Relaxed structures: Tl(0001) on BaO(001) (rock salt structure)

The metal film is strained to fit the substrate, and the learned potential PET-MAD placed it. DFT then relaxed the substrate's upper half and the film's two nearest planes, with the rest of the film rigid.

The interface (24 Ba, 24 O and 48 Tl atoms), relaxed in r2SCAN+rVV10:
96
Lattice="3.9016 7.8033 0 -11.7049 7.8033 0 0 0 28.4304" pbc="T T F"
Ba -1.952 1.947 5.5
Ba -5.854 5.848 5.5
Ba -1.952 5.848 5.5
Ba 1.949 5.848 5.5
Ba -9.756 9.75 5.5
Ba -5.854 9.75 5.5
Ba -1.952 9.75 5.5
Ba -5.854 13.652 5.5
O -3.928 3.886 5.596
O -0.027 3.886 5.596
O -7.83 7.787 5.596
O -3.928 7.787 5.596
O -0.027 7.787 5.596
O 3.875 7.787 5.596
O -7.83 11.689 5.596
O -3.928 11.689 5.596
Ba 0 0 8.231
O -1.951 1.951 8.231
Ba -3.902 3.902 8.231
Ba 0 3.902 8.231
O -5.853 5.852 8.231
O -1.951 5.852 8.231
O 1.951 5.852 8.231
Ba -7.803 7.803 8.231
Ba -3.902 7.803 8.231
Ba 0 7.803 8.231
O -9.754 9.754 8.231
O -5.853 9.754 8.231
O -1.951 9.754 8.231
Ba -7.803 11.705 8.231
Ba -3.902 11.705 8.231
O -5.853 13.656 8.231
O -0.001 3.877 10.84
O -0.004 7.77 10.826
O 3.888 7.797 10.837
O -7.82 11.691 10.821
Ba -5.85 5.823 10.869
O -3.921 3.89 10.997
Ba -1.825 5.802 11.011
Ba 1.946 5.849 11.046
O -7.795 7.745 11.027
O -3.929 7.791 10.985
Ba -1.902 9.649 10.997
Ba -5.938 9.798 10.994
O -3.904 11.661 10.966
Ba -5.995 13.69 10.984
Ba -1.912 1.873 11.055
Ba -9.807 9.826 11.055
Tl -3.916 11.656 13.442
Tl -4.063 4.29 13.498
Tl -7.667 7.292 13.475
Tl -4.149 7.7 13.545
Tl 1.802 4.123 14.52
Tl -1.403 2.877 14.648
Tl 1.794 7.508 14.555
Tl -10.381 8.716 14.595
Tl -1.451 9.404 14.602
Tl -6.851 13.267 14.588
Tl -1.231 6.126 14.682
Tl -6.707 10.025 14.68
Tl -6.221 4.925 16.154
Tl -3.467 3.037 17.127
Tl -9.018 6.777 17.083
Tl -3.207 6.254 17.173
Tl -5.934 8.018 17.178
Tl -8.849 10.02 17.242
Tl -0.445 0.926 17.27
Tl -0.108 4.268 17.273
Tl 0.143 7.603 17.325
Tl -5.512 11.445 17.255
Tl -8.578 13.308 17.288
Tl -2.807 9.596 17.353
Tl -1.525 2.86 19.898
Tl 1.726 4.161 19.898
Tl -4.452 4.811 19.898
Tl -1.2 6.111 19.898
Tl -7.378 6.762 19.898
Tl 2.051 7.412 19.898
Tl -4.127 8.062 19.898
Tl -10.304 8.713 19.898
Tl -0.875 9.363 19.898
Tl -7.053 10.013 19.898
Tl -3.801 11.314 19.898
Tl -6.728 13.265 19.898
Tl -0.658 1.126 22.656
Tl -3.585 3.077 22.656
Tl -0.333 4.377 22.656
Tl -6.511 5.028 22.656
Tl -3.26 6.328 22.656
Tl -9.437 6.979 22.656
Tl -0.008 7.629 22.656
Tl -6.186 8.279 22.656
Tl -2.934 9.58 22.656
Tl -9.112 10.23 22.656
Tl -5.861 11.53 22.656
Tl -8.787 13.481 22.656

The strained film alone (48 Tl atoms), relaxed in r2SCAN+rVV10:
48
Lattice="3.9016 7.8033 0 -11.7049 7.8033 0 0 0 28.4304" pbc="T T F"
Tl -4.422 4.852 14.265
Tl -1.517 2.883 14.408
Tl 1.695 4.183 14.428
Tl -7.354 6.747 14.353
Tl -10.333 8.719 14.45
Tl -3.857 11.367 14.427
Tl -6.783 13.283 14.433
Tl -1.203 6.149 14.467
Tl 1.987 7.445 14.506
Tl -4.207 8.059 14.546
Tl -7.116 10.037 14.541
Tl -0.974 9.424 14.575
Tl -0.417 0.981 17.227
Tl -3.303 2.951 17.209
Tl -0.11 4.251 17.208
Tl -6.208 4.847 17.165
Tl -3.056 6.177 17.193
Tl -9.166 6.81 17.164
Tl -6.019 8.12 17.249
Tl -5.618 11.377 17.238
Tl -8.539 13.331 17.219
Tl 0.205 7.499 17.265
Tl -2.752 9.433 17.279
Tl -8.934 10.093 17.263
Tl -1.525 2.86 19.898
Tl 1.726 4.161 19.898
Tl -4.452 4.811 19.898
Tl -1.2 6.111 19.898
Tl -7.378 6.762 19.898
Tl 2.051 7.412 19.898
Tl -4.127 8.062 19.898
Tl -10.304 8.713 19.898
Tl -0.875 9.363 19.898
Tl -7.053 10.013 19.898
Tl -3.801 11.314 19.898
Tl -6.728 13.265 19.898
Tl -0.658 1.126 22.656
Tl -3.585 3.077 22.656
Tl -0.333 4.377 22.656
Tl -6.511 5.028 22.656
Tl -3.26 6.328 22.656
Tl -9.437 6.979 22.656
Tl -0.008 7.629 22.656
Tl -6.186 8.279 22.656
Tl -2.934 9.58 22.656
Tl -9.112 10.23 22.656
Tl -5.861 11.53 22.656
Tl -8.787 13.481 22.656

The substrate's slab alone (24 Ba and 24 O atoms), relaxed in r2SCAN+rVV10:
48
Lattice="3.9016 7.8033 0 -11.7049 7.8033 0 0 0 28.4304" pbc="T T F"
Ba -1.952 1.947 5.5
Ba -5.854 5.848 5.5
Ba -1.952 5.848 5.5
Ba 1.949 5.848 5.5
Ba -9.756 9.75 5.5
Ba -5.854 9.75 5.5
Ba -1.952 9.75 5.5
Ba -5.854 13.652 5.5
O -3.928 3.886 5.596
O -0.027 3.886 5.596
O -7.83 7.787 5.596
O -3.928 7.787 5.596
O -0.027 7.787 5.596
O 3.875 7.787 5.596
O -7.83 11.689 5.596
O -3.928 11.689 5.596
Ba 0 0 8.231
O -1.951 1.951 8.231
Ba -3.902 3.902 8.231
Ba 0 3.902 8.231
O -5.853 5.852 8.231
O -1.951 5.852 8.231
O 1.951 5.852 8.231
Ba -7.803 7.803 8.231
Ba -3.902 7.803 8.231
Ba 0 7.803 8.231
O -9.754 9.754 8.231
O -5.853 9.754 8.231
O -1.951 9.754 8.231
Ba -7.803 11.705 8.231
Ba -3.902 11.705 8.231
O -5.853 13.656 8.231
O -3.879 3.908 10.861
O 0.023 3.908 10.861
O -11.682 7.81 10.861
O -7.78 7.81 10.861
O -3.879 7.81 10.861
O 0.023 7.81 10.861
O -7.78 11.711 10.861
O -3.879 11.711 10.861
Ba -1.954 1.952 10.954
Ba -5.856 5.853 10.954
Ba -1.954 5.853 10.954
Ba 1.948 5.853 10.954
Ba -9.757 9.755 10.954
Ba -5.856 9.755 10.954
Ba -1.954 9.755 10.954
Ba -5.856 13.656 10.954

The strained film alone (48 Tl atoms), relaxed in r2SCAN+rVV10:
48
Lattice="3.9016 7.8033 0 -11.7049 7.8033 0 0 0 28.4304" pbc="T T F"
Tl -1.568 2.837 13.235
Tl 1.683 4.138 13.235
Tl -4.494 4.788 13.235
Tl -1.243 6.089 13.235
Tl -7.42 6.739 13.235
Tl 2.008 7.389 13.235
Tl -4.169 8.039 13.235
Tl -10.347 8.69 13.235
Tl -0.918 9.34 13.235
Tl -7.095 9.99 13.235
Tl -3.844 11.291 13.235
Tl -6.77 13.242 13.235
Tl -0.448 0.913 16
Tl -3.374 2.864 16
Tl -0.123 4.165 16
Tl -6.3 4.815 16
Tl -3.049 6.115 16
Tl -9.227 6.766 16
Tl 0.202 7.416 16
Tl -5.975 8.066 16
Tl -2.724 9.367 16.001
Tl -8.901 10.017 16
Tl -5.65 11.318 16
Tl -8.576 13.268 16
Tl -1.548 2.811 18.653
Tl 1.703 4.111 18.653
Tl -4.474 4.761 18.653
Tl -1.223 6.062 18.653
Tl -7.4 6.712 18.653
Tl 2.028 7.362 18.653
Tl -4.149 8.013 18.653
Tl -10.327 8.663 18.653
Tl -0.898 9.313 18.653
Tl -7.075 9.964 18.653
Tl -3.824 11.264 18.653
Tl -6.75 13.215 18.653
Tl -0.681 1.076 21.411
Tl -3.607 3.027 21.411
Tl -0.356 4.328 21.411
Tl -6.533 4.978 21.411
Tl -3.282 6.279 21.411
Tl -9.46 6.929 21.411
Tl -0.031 7.579 21.411
Tl -6.208 8.229 21.411
Tl -2.957 9.53 21.411
Tl -9.135 10.18 21.411
Tl -5.883 11.481 21.411
Tl -8.809 13.432 21.411
